Relaxed surfaces of FeZnRh2 (Fm-3m)

Miller indices refer to the conventional cell with roughly a = 6.0 Å. A slab's termination, or an adsorbate's site, needn't be the most stable one. Unless it was free, the lattice is the bulk crystal's, which may come from another functional.

A (110) slab (5 Fe, 10 Rh and 5 Zn atoms, net moment 23.7 μB), relaxed in r2SCAN:
20
Lattice="4.2168 0 0 0 5.9634 0 0 0 22.7735" pbc="T T F"
Zn 0 2.982 7.055
Rh 2.108 1.509 7.227
Rh 2.108 4.455 7.227
Fe 0 0 7.263
Zn 2.108 0 9.287
Rh 0 1.503 9.264
Fe 2.108 2.982 9.275
Rh 0 4.46 9.264
Fe 0 0 11.387
Rh 2.108 1.492 11.387
Zn 0 2.982 11.387
Rh 2.108 4.471 11.387
Zn 2.108 0 13.487
Rh 0 1.503 13.51
Fe 2.108 2.982 13.498
Rh 0 4.46 13.51
Fe 0 0 15.51
Rh 2.108 1.509 15.546
Rh 2.108 4.455 15.546
Zn 0 2.982 15.718

A (331) slab (16 Fe, 32 Rh and 16 Zn atoms, net moment 75.9 μB), relaxed in r2SCAN:
64
Lattice="8.4335 0 0 2.1084 9.1902 0 0 0 25.2848" pbc="T T F"
Zn 4.219 2.891 7.255
Rh 2.14 1.433 7.6
Rh 6.298 1.437 7.602
Fe 4.22 0.025 7.99
Fe 2.109 9.175 7.994
Rh 4.222 7.73 8.278
Rh 8.431 7.729 8.28
Zn 2.114 6.256 8.407
Zn 6.322 6.254 8.432
Rh 4.215 4.854 8.873
Rh 8.437 4.861 8.903
Fe 2.11 3.394 9.221
Fe 6.324 3.398 9.229
Rh 8.434 1.973 9.493
Rh 4.218 1.936 9.605
Zn 2.092 0.486 9.941
Zn 6.343 0.489 9.943
Rh 2.108 8.187 10.249
Rh 6.326 8.2 10.254
Fe 4.222 6.759 10.593
Fe 8.428 6.752 10.591
Rh 2.106 5.327 10.902
Rh 6.327 5.324 10.92
Zn 4.215 3.888 11.279
Zn 8.434 3.863 11.268
Rh 2.113 2.429 11.607
Rh 6.32 2.432 11.617
Fe 8.434 0.969 11.939
Fe 4.216 0.953 11.981
Rh 4.211 8.7 12.304
Rh 8.439 8.706 12.303
Zn 2.106 7.249 12.642
Zn 6.328 7.262 12.643
Rh 4.222 5.811 12.981
Rh 8.428 5.805 12.982
Fe 2.109 4.368 13.304
Fe 6.325 4.352 13.346
Rh 4.212 2.892 13.678
Rh 8.438 2.889 13.668
Zn 2.11 1.433 14.006
Zn 6.324 1.457 14.017
Rh 6.328 9.184 14.383
Rh 10.54 9.187 14.365
Fe 4.212 7.752 14.692
Fe 8.439 7.759 14.693
Rh 2.108 6.311 15.031
Rh 6.326 6.323 15.036
Zn 4.233 4.835 15.344
Zn 8.416 4.832 15.342
Rh 2.108 3.385 15.68
Rh 6.325 3.347 15.792
Fe 4.215 1.927 16.064
Fe 8.434 1.923 16.055
Rh 2.11 0.467 16.412
Rh 6.322 0.46 16.382
Zn 2.112 8.257 16.852
Zn 6.32 8.255 16.878
Rh 4.212 6.781 17.007
Rh 8.436 6.782 17.005
Fe 2.105 5.295 17.295
Fe 6.325 5.336 17.291
Rh 4.185 3.888 17.685
Rh 8.461 3.884 17.682
Zn 2.106 2.429 18.03

A (210) slab (16 Fe, 32 Rh and 16 Zn atoms, net moment 76.2 μB), relaxed in r2SCAN:
64
Lattice="5.9634 0 0 0 13.3346 0 0 0 25.0076" pbc="T T F"
Zn 2.982 13.288 7.213
Fe 0 13.184 7.345
Rh 1.518 11.325 7.925
Rh 4.446 11.325 7.925
Rh 1.457 4.716 8.007
Rh 4.506 4.716 8.007
Zn 0 2.66 8.356
Zn 2.982 9.256 8.418
Fe 2.982 2.766 8.547
Fe 0 9.327 8.594
Rh 1.495 0.722 9.112
Rh 4.469 0.722 9.112
Rh 1.496 7.305 9.133
Rh 4.467 7.305 9.133
Zn 2.982 5.35 9.915
Fe 0 5.352 9.911
Zn 0 12.026 9.866
Fe 2.982 12.009 9.864
Rh 1.476 3.315 10.488
Rh 4.487 3.315 10.488
Rh 1.5 9.99 10.494
Rh 4.464 9.99 10.494
Zn 0 7.974 11.11
Fe 2.982 7.982 11.101
Fe 0 1.331 11.165
Zn 2.982 1.323 11.158
Rh 1.488 6.01 11.892
Rh 4.475 6.01 11.892
Rh 1.491 12.672 11.854
Rh 4.472 12.672 11.854
Zn 0 3.997 12.505
Fe 2.982 3.997 12.502
Fe 0 10.671 12.506
Zn 2.982 10.671 12.503
Rh 1.493 8.658 13.116
Rh 4.47 8.658 13.116
Rh 1.491 1.996 13.154
Rh 4.473 1.996 13.154
Zn 0 0.01 13.85
Fe 2.982 0.003 13.842
Fe 0 6.686 13.906
Zn 2.982 6.694 13.898
Rh 1.482 4.678 14.514
Rh 4.481 4.678 14.514
Rh 1.505 11.353 14.52
Rh 4.458 11.353 14.52
Zn 2.982 2.643 15.142
Fe 0 2.659 15.143
Zn 0 9.318 15.092
Fe 2.982 9.316 15.097
Rh 1.487 0.612 15.895
Rh 4.477 0.612 15.895
Rh 1.486 7.363 15.874
Rh 4.478 7.363 15.874
Fe 2.982 5.341 16.414
Fe 0 11.902 16.46
Zn 0 5.412 16.59
Zn 2.982 12.008 16.652
Rh 1.525 9.952 17.001
Rh 4.439 9.952 17.001
Rh 1.464 3.343 17.083
Rh 4.499 3.343 17.083
Fe 2.982 1.484 17.663
Zn 0 1.38 17.794

A (111) slab (6 Fe, 12 Rh and 6 Zn atoms, net moment 28.8 μB), relaxed in r2SCAN:
24
Lattice="4.2168 0 0 0 7.3036 0 0 0 24.6689" pbc="T T F"
Zn 0 2.39 7.25
Rh 2.108 1.24 8.083
Rh 0 4.843 8.071
Fe 0 0 8.934
Fe 2.108 3.655 8.915
Rh 2.108 6.086 9.681
Rh 0 2.44 9.776
Zn 2.108 1.204 10.629
Zn 0 4.887 10.614
Rh 2.108 3.654 11.463
Rh 0 7.302 11.474
Fe 0 2.435 12.334
Fe 2.108 6.086 12.334
Rh 2.108 1.215 13.206
Rh 0 4.871 13.195
Zn 2.108 3.665 14.039
Zn 0 7.286 14.055
Rh 0 2.429 14.893
Rh 2.108 6.087 14.988
Fe 0 4.87 15.735
Fe 2.108 1.214 15.754
Rh 0 0.026 16.598
Rh 2.108 3.629 16.586
Zn 0 2.479 17.419
